Relaxed crystal structures

In3Sb5O12 (I-43m), relaxed in r2SCAN:
{"group": "I-43m", "cell": {"a": 10.582}, "sites": [["In", "12d", 0.25, 0.5, 0], ["Sb", "8c", 0.2412, 0.2412, 0.2412], ["Sb", "12e", 0.2836, 0, 0], ["O", "24g", 0.1027, 0.1027, 0.4028], ["O", "24g", 0.138, 0.138, 0.6607]]}
